Relaxed structures from a DFT study of the reaction C4H7O* + H2 → butanal + H* at a full inhibitor layer of butanal (bound by butanal → C4H7O* + ½ H2; 5.9 per nm²) on bare Mo(110)

They can include metastable forms and reference structures, such as a clean host or a free molecule. Learned potentials proposed many of the starting structures, and made any amorphous part.

A slab (C36H63Mo88O9), relaxed in r2SCAN+rVV10 with the first 44 atoms held:
196
Lattice="12.9631 0 0 -6.1003 11.8623 0 0 0 30" pbc="T T F"
Mo 6.482 0 6
Mo 9.15 0.539 6
Mo 11.819 1.078 6
Mo 1.525 1.618 6
Mo 4.194 2.157 6
Mo 6.863 2.696 6
Mo 9.532 3.235 6
Mo -0.762 3.774 6
Mo 1.906 4.314 6
Mo 4.575 4.853 6
Mo 7.244 5.392 6
Mo -3.05 5.931 6
Mo -0.381 6.47 6
Mo 2.288 7.01 6
Mo 4.957 7.549 6
Mo 7.625 8.088 6
Mo -2.669 8.627 6
Mo 0 9.166 6
Mo 2.669 9.706 6
Mo 5.338 10.245 6
Mo -4.957 10.784 6
Mo -2.288 11.323 6
Mo 0 0 8.223
Mo 2.669 0.539 8.223
Mo 5.338 1.078 8.223
Mo 8.007 1.618 8.223
Mo 10.676 2.157 8.223
Mo 0.381 2.696 8.223
Mo 3.05 3.235 8.223
Mo 5.719 3.774 8.223
Mo 8.388 4.314 8.223
Mo -1.906 4.853 8.223
Mo 0.763 5.392 8.223
Mo 3.431 5.931 8.223
Mo 6.1 6.47 8.223
Mo 8.769 7.01 8.223
Mo -1.525 7.549 8.223
Mo 1.144 8.088 8.223
Mo 3.813 8.627 8.223
Mo 6.482 9.166 8.223
Mo -3.813 9.706 8.223
Mo -1.144 10.245 8.223
Mo 1.525 10.784 8.223
Mo 4.194 11.323 8.223
Mo 11.816 1.069 10.448
Mo 1.518 1.595 10.416
Mo 4.181 2.162 10.434
Mo 9.546 3.236 10.384
Mo 2.286 7.026 10.429
Mo 7.626 8.089 10.445
Mo 0 9.187 10.415
Mo 5.318 10.238 10.436
Mo -4.959 10.767 10.4
Mo 6.472 -0.001 10.474
Mo 9.131 0.521 10.491
Mo 6.861 2.685 10.506
Mo -0.753 3.772 10.474
Mo 1.899 4.3 10.451
Mo 4.602 4.853 10.496
Mo 7.252 5.396 10.493
Mo 9.911 5.92 10.472
Mo -0.379 6.459 10.502
Mo 4.964 7.543 10.482
Mo -2.665 8.613 10.476
Mo 2.673 9.72 10.461
Mo -2.293 11.33 10.45
Mo 2.673 0.527 12.549
Mo 10.64 2.181 12.531
Mo -0.038 0.089 12.554
Mo 7.965 1.736 12.609
Mo 2.972 3.141 12.555
Mo 8.46 4.273 12.645
Mo 3.415 5.892 12.565
Mo -1.45 7.613 12.595
Mo 1.153 8.011 12.643
Mo 6.504 9.137 12.589
Mo -3.806 9.704 12.614
Mo -1.172 10.184 12.636
Mo 5.255 1.052 12.739
Mo 0.401 2.686 12.704
Mo 5.574 3.799 12.721
Mo -1.976 4.762 12.72
Mo 0.811 5.411 12.682
Mo 6.3 6.543 12.731
Mo 8.758 7.012 12.712
Mo 3.795 8.588 12.656
Mo 1.542 10.709 12.67
Mo 4.245 11.367 12.745
O 7.108 0.461 14.023
O 3.857 4.306 14.064
O -2.374 6.447 14.141
O -0.236 4.328 14.229
O 3.81 7.166 14.214
O 10.546 0.936 14.302
O 6.229 5.115 14.292
O -4.023 8.556 14.306
O 3.027 10.567 14.294
C 11.743 0.275 14.519
C -0.041 1.157 14.54
C 2.588 7.774 14.507
H -0.452 10.462 14.547
C 7.553 4.807 14.611
C 1.4 6.936 14.619
C 7.734 9.161 14.581
C 5.938 0.682 14.75
C 7.807 3.376 14.699
H 1.707 5.877 14.72
C 6.581 8.299 14.74
C -1.064 11.43 14.66
H -0.445 2.152 14.779
H 6.843 2.861 14.788
H 6.927 7.264 14.889
H 1.714 0.028 15.019
H -5.141 10.017 15.248
H 2.692 8.554 15.256
H 5.59 11.36 15.281
H 9.812 3.244 15.425
C 3.742 4.345 15.425
H 7.974 5.485 15.353
H 4.641 9.019 15.44
C 1.108 0.822 15.472
H 1.757 1.703 15.503
C 0.136 4.187 15.541
C -2.695 6.402 15.472
H -2.835 10.566 15.535
H 6.069 1.293 15.642
H 8.903 1.788 15.618
H 0.146 8.369 15.592
C 3.031 10.868 15.611
H 4.091 2.327 15.745
C 8.822 2.873 15.704
H 1.215 4.202 15.692
H 3.537 5.339 15.81
H 9.911 5.431 15.791
H -0.387 6.721 15.768
C 0.498 7.347 15.767
C 5.592 8.68 15.842
C -2.062 11.295 15.794
H 3.531 0.388 15.932
H -2.223 8.372 15.916
H 3.984 11.207 15.991
H 1.044 10.405 16.061
C 3.852 3.279 16.212
H 5.023 6.646 16.281
C -2.601 7.433 16.307
H -1.758 3.91 16.382
H 5.999 9.536 16.396
C 2.001 10.733 16.448
C -0.692 3.967 16.561
C 5.339 7.537 16.821
C 0.722 0.417 16.893
H 7.107 11.298 16.93
C 1.178 7.261 17.133
H -0.965 9.902 17.074
C -1.408 10.901 17.12
C 8.489 3.228 17.151
H 2.067 7.894 17.184
H 0.022 1.138 17.317
H 8.378 4.306 17.301
H 7.979 8.319 17.311
H 1.481 6.233 17.354
H 6.241 7.279 17.381
H -0.615 11.6 17.386
H 1.603 0.373 17.541
H 7.55 2.759 17.452
H 4.561 7.802 17.542
C 3.65 3.333 17.689
C -3.057 7.417 17.725
H 9.269 2.87 17.83
H -3.746 9.477 17.76
H 10.001 0.389 17.932
H 0.497 7.586 17.925
H -2.14 10.904 17.93
C 2.093 11.042 17.912
H 2.853 2.629 17.967
C -0.237 3.814 17.976
H 0.849 3.926 18.029
H 3.295 4.33 17.972
H 9.523 6.425 17.984
C -4.132 8.478 17.971
H 7.53 0.023 18.147
H 5.3 2.014 18.197
H 4.181 10.536 18.245
H -0.459 2.8 18.331
H 5.688 3.733 18.299
H -2.213 7.61 18.399
C 3.491 11.365 18.424
C 4.909 2.993 18.485
H 1.683 10.196 18.479
H -0.725 5.827 18.624
H -2.006 4.652 18.909
C -0.923 4.798 18.922
H 8.48 8.461 19.005
H 3.47 11.561 19.497
H 4.704 2.969 19.558
H -0.578 4.661 19.948

A slab (C36H65Mo88O9), relaxed in r2SCAN+rVV10 with the first 44 atoms held:
198
Lattice="12.9631 0 0 -6.1003 11.8623 0 0 0 30" pbc="T T F"
Mo 6.482 0 6
Mo 9.15 0.539 6
Mo 11.819 1.078 6
Mo 1.525 1.618 6
Mo 4.194 2.157 6
Mo 6.863 2.696 6
Mo 9.532 3.235 6
Mo -0.762 3.774 6
Mo 1.906 4.314 6
Mo 4.575 4.853 6
Mo 7.244 5.392 6
Mo -3.05 5.931 6
Mo -0.381 6.47 6
Mo 2.288 7.01 6
Mo 4.957 7.549 6
Mo 7.625 8.088 6
Mo -2.669 8.627 6
Mo 0 9.166 6
Mo 2.669 9.706 6
Mo 5.338 10.245 6
Mo -4.957 10.784 6
Mo -2.288 11.323 6
Mo 0 0 8.223
Mo 2.669 0.539 8.223
Mo 5.338 1.078 8.223
Mo 8.007 1.618 8.223
Mo 10.676 2.157 8.223
Mo 0.381 2.696 8.223
Mo 3.05 3.235 8.223
Mo 5.719 3.774 8.223
Mo 8.388 4.314 8.223
Mo -1.906 4.853 8.223
Mo 0.763 5.392 8.223
Mo 3.431 5.931 8.223
Mo 6.1 6.47 8.223
Mo 8.769 7.01 8.223
Mo -1.525 7.549 8.223
Mo 1.144 8.088 8.223
Mo 3.813 8.627 8.223
Mo 6.482 9.166 8.223
Mo -3.813 9.706 8.223
Mo -1.144 10.245 8.223
Mo 1.525 10.784 8.223
Mo 4.194 11.323 8.223
Mo 1.516 1.591 10.418
Mo 4.18 2.162 10.432
Mo 9.547 3.236 10.382
Mo 2.286 7.027 10.429
Mo 7.632 8.091 10.444
Mo 0.001 9.186 10.416
Mo 5.319 10.239 10.437
Mo -4.96 10.765 10.404
Mo 9.129 0.523 10.494
Mo 11.816 1.067 10.452
Mo 6.861 2.685 10.505
Mo -0.751 3.772 10.473
Mo 1.898 4.299 10.451
Mo 4.598 4.852 10.494
Mo 7.253 5.398 10.487
Mo 9.913 5.919 10.472
Mo -0.377 6.46 10.501
Mo 4.965 7.546 10.48
Mo -2.664 8.611 10.477
Mo 2.672 9.723 10.463
Mo -2.295 11.326 10.45
Mo 0.371 11.861 10.471
Mo 2.669 0.523 12.546
Mo 10.639 2.192 12.525
Mo -0.046 0.089 12.569
Mo 7.959 1.744 12.61
Mo 2.969 3.136 12.555
Mo 8.463 4.275 12.642
Mo 3.411 5.889 12.572
Mo -1.447 7.608 12.597
Mo 1.162 8.013 12.643
Mo 3.807 8.585 12.648
Mo 6.507 9.143 12.594
Mo -3.81 9.699 12.625
Mo -1.171 10.181 12.635
Mo 5.251 1.051 12.729
Mo 0.402 2.684 12.712
Mo 5.578 3.805 12.706
Mo -1.971 4.764 12.715
Mo 0.816 5.412 12.68
Mo 6.3 6.551 12.716
Mo 8.753 7.012 12.715
Mo 1.537 10.713 12.676
Mo 4.237 11.367 12.755
O 7.087 0.471 14.024
O 3.862 4.296 14.054
O -2.368 6.434 14.139
O -0.208 4.323 14.236
O 3.825 7.176 14.213
O 10.504 0.966 14.292
O 6.229 5.139 14.276
O -4.027 8.534 14.319
O 2.997 10.6 14.311
C 11.695 0.294 14.519
C -0.081 1.165 14.55
C 2.605 7.789 14.509
H -0.459 10.467 14.538
C 7.552 4.825 14.594
C 1.425 6.941 14.624
C 7.743 9.158 14.599
C 5.915 0.685 14.748
C 7.79 3.387 14.688
H 1.752 5.891 14.746
C -1.081 11.43 14.656
H -0.483 2.164 14.773
H 6.813 2.892 14.753
C 6.565 8.333 14.76
H 6.858 7.288 14.933
H 1.669 0.054 15.091
H 7.976 5.496 15.342
H 2.712 8.57 15.256
H -5.111 10.02 15.256
H 5.529 11.391 15.291
C 3.912 4.277 15.424
H 4.642 9.154 15.382
C 1.032 0.831 15.526
H 3.796 2.232 15.514
C 0.207 4.192 15.534
C -2.671 6.361 15.472
H -2.842 10.528 15.504
H 6.026 1.318 15.627
H 1.662 1.723 15.597
H 9.739 3.251 15.582
H 0.13 8.366 15.557
C 2.984 10.916 15.624
H 8.811 1.794 15.689
H 1.289 4.248 15.656
C 8.728 2.88 15.767
H 9.965 5.375 15.781
H -0.369 6.711 15.752
C 0.502 7.355 15.753
C 5.568 8.796 15.822
C -2.089 11.274 15.777
H 3.48 0.353 15.914
H 4.006 5.262 15.86
H -2.24 8.335 15.941
H 3.919 11.305 16.002
C 3.865 3.139 16.109
H 1.02 10.367 16.081
C -2.588 7.381 16.322
H 5.997 9.659 16.345
H 4.791 6.864 16.367
H -1.644 3.827 16.451
C 1.962 10.742 16.463
C -0.573 3.935 16.584
C 0.591 0.404 16.926
C 5.237 7.727 16.856
H 7.082 11.24 16.948
C 1.163 7.303 17.129
H -0.973 9.908 17.07
C -1.451 10.891 17.113
C 8.253 3.251 17.172
H 2.033 7.961 17.188
H -0.212 1.047 17.289
H 8.216 4.333 17.321
H 7.243 2.867 17.35
H 1.492 6.287 17.361
H 6.126 7.384 17.39
H 7.981 8.157 17.361
H -0.692 11.617 17.406
H 1.423 0.46 17.634
C 3.923 3.006 17.594
H 4.526 8.106 17.595
C -3.02 7.327 17.746
H 4.712 2.284 17.849
H -3.789 9.358 17.821
H 9.904 0.486 17.938
H 2.996 2.533 17.946
H 8.91 2.826 17.937
H 0.461 7.614 17.908
H -2.205 10.86 17.903
C 2.042 11.07 17.923
C -0.038 3.815 17.976
H 1.036 4.028 17.973
H 5.107 4.763 18.046
H 9.606 6.317 17.999
C -4.134 8.341 18.019
H 7.449 0.03 18.15
H 3.37 5.033 18.155
H -0.143 2.785 18.336
C 4.162 4.305 18.348
H 4.149 10.648 18.26
H -2.173 7.547 18.409
C 3.427 11.45 18.434
H 1.662 10.217 18.5
H -0.663 5.779 18.658
H -1.826 4.5 18.994
C -0.76 4.736 18.958
H 8.486 8.293 19.055
H 4.197 4.128 19.424
H 3.397 11.65 19.506
H -0.358 4.628 19.967
H 3.392 0.853 20.183
H 2.678 1.004 20.317

A slab (C36H65Mo88O9), relaxed in r2SCAN+rVV10 with the first 44 atoms held:
198
Lattice="12.9631 0 0 -6.1003 11.8623 0 0 0 30" pbc="T T F"
Mo 6.482 0 6
Mo 9.15 0.539 6
Mo 11.819 1.078 6
Mo 1.525 1.618 6
Mo 4.194 2.157 6
Mo 6.863 2.696 6
Mo 9.532 3.235 6
Mo -0.762 3.774 6
Mo 1.906 4.314 6
Mo 4.575 4.853 6
Mo 7.244 5.392 6
Mo -3.05 5.931 6
Mo -0.381 6.47 6
Mo 2.288 7.01 6
Mo 4.957 7.549 6
Mo 7.625 8.088 6
Mo -2.669 8.627 6
Mo 0 9.166 6
Mo 2.669 9.706 6
Mo 5.338 10.245 6
Mo -4.957 10.784 6
Mo -2.288 11.323 6
Mo 0 0 8.223
Mo 2.669 0.539 8.223
Mo 5.338 1.078 8.223
Mo 8.007 1.618 8.223
Mo 10.676 2.157 8.223
Mo 0.381 2.696 8.223
Mo 3.05 3.235 8.223
Mo 5.719 3.774 8.223
Mo 8.388 4.314 8.223
Mo -1.906 4.853 8.223
Mo 0.763 5.392 8.223
Mo 3.431 5.931 8.223
Mo 6.1 6.47 8.223
Mo 8.769 7.01 8.223
Mo -1.525 7.549 8.223
Mo 1.144 8.088 8.223
Mo 3.813 8.627 8.223
Mo 6.482 9.166 8.223
Mo -3.813 9.706 8.223
Mo -1.144 10.245 8.223
Mo 1.525 10.784 8.223
Mo 4.194 11.323 8.223
Mo 11.816 1.071 10.446
Mo 1.519 1.595 10.415
Mo 4.182 2.163 10.434
Mo 9.546 3.236 10.384
Mo 2.287 7.026 10.431
Mo 7.626 8.089 10.446
Mo 0.001 9.187 10.416
Mo 5.317 10.237 10.438
Mo -4.959 10.768 10.399
Mo -2.292 11.33 10.449
Mo 6.471 0 10.474
Mo 9.131 0.522 10.489
Mo 6.861 2.685 10.506
Mo -0.754 3.771 10.474
Mo 1.898 4.299 10.451
Mo 4.603 4.854 10.496
Mo 7.252 5.395 10.493
Mo 9.91 5.92 10.471
Mo -0.379 6.459 10.502
Mo 4.965 7.543 10.484
Mo -2.665 8.614 10.474
Mo 2.673 9.719 10.459
Mo -0.036 0.09 12.549
Mo 2.675 0.527 12.549
Mo 10.639 2.179 12.534
Mo 7.967 1.732 12.608
Mo 2.972 3.142 12.553
Mo 8.46 4.273 12.647
Mo 3.416 5.895 12.563
Mo -1.449 7.613 12.595
Mo 1.15 8.005 12.647
Mo 6.507 9.136 12.589
Mo -3.804 9.705 12.612
Mo -1.17 10.184 12.636
Mo 5.253 1.052 12.739
Mo 0.399 2.686 12.702
Mo 5.574 3.798 12.721
Mo -1.977 4.761 12.721
Mo 0.81 5.41 12.682
Mo 6.302 6.544 12.734
Mo 8.759 7.011 12.709
Mo 3.78 8.597 12.668
Mo 1.543 10.708 12.666
Mo 4.248 11.37 12.738
O 7.121 0.454 14.026
O 3.857 4.304 14.063
O -2.373 6.448 14.141
O -0.242 4.328 14.228
O 3.813 7.158 14.216
O 10.552 0.926 14.305
O 6.23 5.111 14.292
O -4.015 8.557 14.303
O 3.046 10.542 14.279
C 11.752 0.27 14.518
C -0.034 1.153 14.537
C 2.588 7.764 14.509
H -0.447 10.461 14.545
C 7.552 4.799 14.614
C 1.401 6.924 14.621
C 7.739 9.159 14.577
C 5.947 0.68 14.746
C 7.803 3.368 14.698
H 1.708 5.865 14.722
C 6.59 8.288 14.735
C -1.058 11.429 14.659
H -0.437 2.147 14.779
H 6.838 2.856 14.782
H 6.949 7.257 14.878
H 1.721 0.018 15.001
H -5.14 10.011 15.249
H 2.692 8.538 15.264
H 5.605 11.349 15.275
H 9.807 3.224 15.425
C 3.736 4.341 15.423
H 7.973 5.475 15.358
C 1.121 0.815 15.459
H 1.774 1.694 15.484
C 0.125 4.18 15.541
C -2.697 6.403 15.47
H 4.649 8.984 15.455
H -2.825 10.564 15.54
H 6.078 1.29 15.64
H 8.89 1.772 15.614
H 0.158 8.361 15.603
C 3.053 10.838 15.599
H 4.103 2.326 15.744
C 8.815 2.858 15.702
H 1.204 4.183 15.694
H 3.522 5.333 15.809
H 9.904 5.433 15.787
H -0.386 6.716 15.774
C 0.503 7.336 15.773
C 5.606 8.652 15.846
C -2.052 11.295 15.795
H 3.539 0.387 15.933
H -2.218 8.37 15.921
H 1.055 10.416 16.042
H 4.012 11.154 15.982
C 3.854 3.276 16.21
H 5.06 6.608 16.267
C -2.6 7.432 16.308
H -1.774 3.921 16.375
H 6.01 9.507 16.405
C 2.018 10.723 16.432
C -0.708 3.964 16.558
C 5.372 7.496 16.815
C 0.75 0.412 16.885
H 7.111 11.305 16.925
C 1.186 7.24 17.137
H -0.945 9.907 17.071
C -1.394 10.903 17.119
C 8.483 3.21 17.15
H 2.082 7.863 17.187
H 0.077 1.148 17.325
H 8.385 4.289 17.305
H 7.989 8.34 17.323
H 7.538 2.752 17.449
H 1.478 6.208 17.355
H 6.28 7.24 17.364
H -0.604 11.607 17.385
H 1.641 0.343 17.516
H 4.597 7.745 17.546
C 3.642 3.328 17.687
C -3.057 7.411 17.727
H 9.258 2.841 17.829
H -3.721 9.478 17.784
H 10.041 0.344 17.92
H 0.511 7.57 17.932
H -2.124 10.901 17.931
C 2.111 11.03 17.896
H 2.844 2.625 17.959
C -0.262 3.795 17.974
H 0.827 3.882 18.032
H 3.287 4.326 17.967
H 9.513 6.421 17.978
C -4.119 8.482 17.984
H 7.563 0.024 18.127
H 5.282 2.003 18.213
H 4.189 10.487 18.236
H -0.508 2.784 18.322
H 5.68 3.72 18.302
H -2.209 7.589 18.402
C 3.513 11.329 18.412
C 4.895 2.987 18.491
H 1.684 10.193 18.463
H -0.708 5.814 18.633
H -2.016 4.666 18.905
C -0.93 4.788 18.923
H 8.494 8.457 19.018
H 3.493 11.527 19.484
H 4.686 2.975 19.562
H -0.592 4.636 19.95
H 3.234 0.716 19.952
H 2.524 0.561 20.103

A slab (C36H63Mo88O9), relaxed in r2SCAN+rVV10 with the first 44 atoms held:
196
Lattice="12.9631 0 0 -6.1003 11.8623 0 0 0 30" pbc="T T F"
Mo 6.482 0 6
Mo 9.15 0.539 6
Mo 11.819 1.078 6
Mo 1.525 1.618 6
Mo 4.194 2.157 6
Mo 6.863 2.696 6
Mo 9.532 3.235 6
Mo -0.762 3.774 6
Mo 1.906 4.314 6
Mo 4.575 4.853 6
Mo 7.244 5.392 6
Mo -3.05 5.931 6
Mo -0.381 6.47 6
Mo 2.288 7.01 6
Mo 4.957 7.549 6
Mo 7.625 8.088 6
Mo -2.669 8.627 6
Mo 0 9.166 6
Mo 2.669 9.706 6
Mo 5.338 10.245 6
Mo -4.957 10.784 6
Mo -2.288 11.323 6
Mo 0 0 8.223
Mo 2.669 0.539 8.223
Mo 5.338 1.078 8.223
Mo 8.007 1.618 8.223
Mo 10.676 2.157 8.223
Mo 0.381 2.696 8.223
Mo 3.05 3.235 8.223
Mo 5.719 3.774 8.223
Mo 8.388 4.314 8.223
Mo -1.906 4.853 8.223
Mo 0.763 5.392 8.223
Mo 3.431 5.931 8.223
Mo 6.1 6.47 8.223
Mo 8.769 7.01 8.223
Mo -1.525 7.549 8.223
Mo 1.144 8.088 8.223
Mo 3.813 8.627 8.223
Mo 6.482 9.166 8.223
Mo -3.813 9.706 8.223
Mo -1.144 10.245 8.223
Mo 1.525 10.784 8.223
Mo 4.194 11.323 8.223
Mo 1.517 1.592 10.419
Mo 4.179 2.161 10.428
Mo 9.544 3.236 10.38
Mo 2.287 7.026 10.432
Mo 7.628 8.093 10.443
Mo 0.003 9.184 10.416
Mo 5.317 10.238 10.44
Mo -4.961 10.766 10.404
Mo -2.294 11.326 10.448
Mo 9.129 0.522 10.492
Mo 11.815 1.066 10.451
Mo 6.862 2.686 10.505
Mo -0.751 3.771 10.473
Mo 1.9 4.301 10.452
Mo 4.6 4.853 10.494
Mo 7.253 5.399 10.488
Mo 9.906 5.922 10.461
Mo -0.377 6.459 10.502
Mo 4.964 7.545 10.484
Mo -2.664 8.612 10.476
Mo 2.673 9.721 10.464
Mo 0.372 11.86 10.472
Mo 2.673 0.523 12.541
Mo 10.629 2.18 12.524
Mo -0.045 0.089 12.574
Mo 7.963 1.739 12.611
Mo 2.969 3.137 12.556
Mo 3.41 5.895 12.579
Mo -1.452 7.61 12.595
Mo 1.157 8.012 12.648
Mo 6.506 9.141 12.597
Mo -3.812 9.701 12.623
Mo -1.168 10.181 12.633
Mo 5.251 1.048 12.727
Mo 0.415 2.676 12.706
Mo 5.577 3.8 12.697
Mo 8.465 4.275 12.654
Mo -1.981 4.765 12.696
Mo 0.826 5.421 12.69
Mo 6.302 6.551 12.718
Mo 8.76 7.006 12.713
Mo 3.797 8.581 12.666
Mo 1.54 10.712 12.674
Mo 4.245 11.367 12.757
O 7.107 0.461 14.026
O 3.872 4.294 14.049
O -0.331 4.344 14.156
O -2.382 6.447 14.15
O 3.802 7.165 14.234
O 10.512 0.969 14.303
O 6.226 5.124 14.267
O -4.022 8.542 14.316
O 3.017 10.577 14.306
C 11.705 0.298 14.525
C 2.581 7.771 14.53
H -0.449 10.461 14.536
C -0.065 1.163 14.556
C 7.543 4.812 14.604
C 1.39 6.939 14.636
C 7.744 9.157 14.6
C -1.069 11.425 14.649
C 5.93 0.679 14.74
H 6.82 2.872 14.741
C 7.794 3.377 14.699
H -0.449 2.168 14.785
H 1.676 5.874 14.775
C 6.573 8.321 14.758
H 6.879 7.278 14.922
H -4.472 11.853 15.143
H 2.688 8.556 15.275
H -5.118 10.014 15.265
H 5.542 11.39 15.293
C 3.935 4.267 15.418
H 7.945 5.484 15.361
H 4.638 9.095 15.407
C 1.038 0.821 15.539
H 3.93 2.218 15.497
C -0.475 4.21 15.513
C -2.729 6.374 15.47
H 0.075 8.385 15.523
H -2.82 10.514 15.508
H 6.042 1.307 15.622
H 1.716 1.68 15.562
C 3.007 10.899 15.618
H 8.828 1.796 15.713
H 9.706 3.289 15.703
C 0.459 7.384 15.748
C 8.699 2.876 15.811
H -1.513 4.172 15.814
H 9.837 5.406 15.754
H -0.404 6.729 15.761
C 5.58 8.761 15.833
C -2.079 11.276 15.77
H 3.476 0.349 15.885
H 3.964 5.254 15.86
H -2.227 8.315 16.028
H 3.953 11.255 16
C 3.955 3.124 16.096
H 1.54 4.088 16.058
H 1.019 10.433 16.069
C 0.509 4.087 16.399
H 4.921 6.783 16.358
C -2.627 7.362 16.356
H 5.994 9.634 16.353
C 1.973 10.777 16.452
C 5.296 7.672 16.861
C 0.581 0.49 16.96
H 6.944 11.383 17.017
C 1.118 7.379 17.127
H -0.962 9.945 17.101
C -1.44 10.929 17.116
C 8.128 3.198 17.193
H 1.857 8.177 17.226
H -0.122 1.241 17.327
H 7.122 2.781 17.297
H 1.631 6.431 17.302
H 8.047 4.276 17.359
H 6.196 7.388 17.41
H 8.019 8.338 17.394
H -0.679 11.661 17.388
H 1.433 0.454 17.646
C 4.004 2.989 17.581
H 4.545 7.999 17.586
H 4.832 2.317 17.846
H 11.294 2.95 17.802
C -3.102 7.26 17.766
H 9.949 0.498 17.896
H 3.102 2.459 17.918
C 0.272 3.927 17.87
H 9.408 6.277 17.935
H 0.372 7.512 17.917
H -2.192 10.923 17.908
C 2.053 11.133 17.905
H 8.749 2.779 17.989
H -1.752 4.7 18.013
H -3.644 9.348 18.004
H 7.481 0.117 18.107
H 5.069 4.815 18.055
H 3.316 4.974 18.137
C -4.109 8.365 18.094
H 0.829 3.048 18.219
C -1.187 3.805 18.285
C 4.15 4.298 18.342
H 4.145 10.661 18.269
H 0.727 4.773 18.398
C 3.444 11.488 18.416
H -2.255 7.336 18.462
H 1.646 10.305 18.501
H 8.464 8.265 19.108
H -1.271 3.671 19.365
H 4.179 4.122 19.418
H 3.414 11.72 19.481
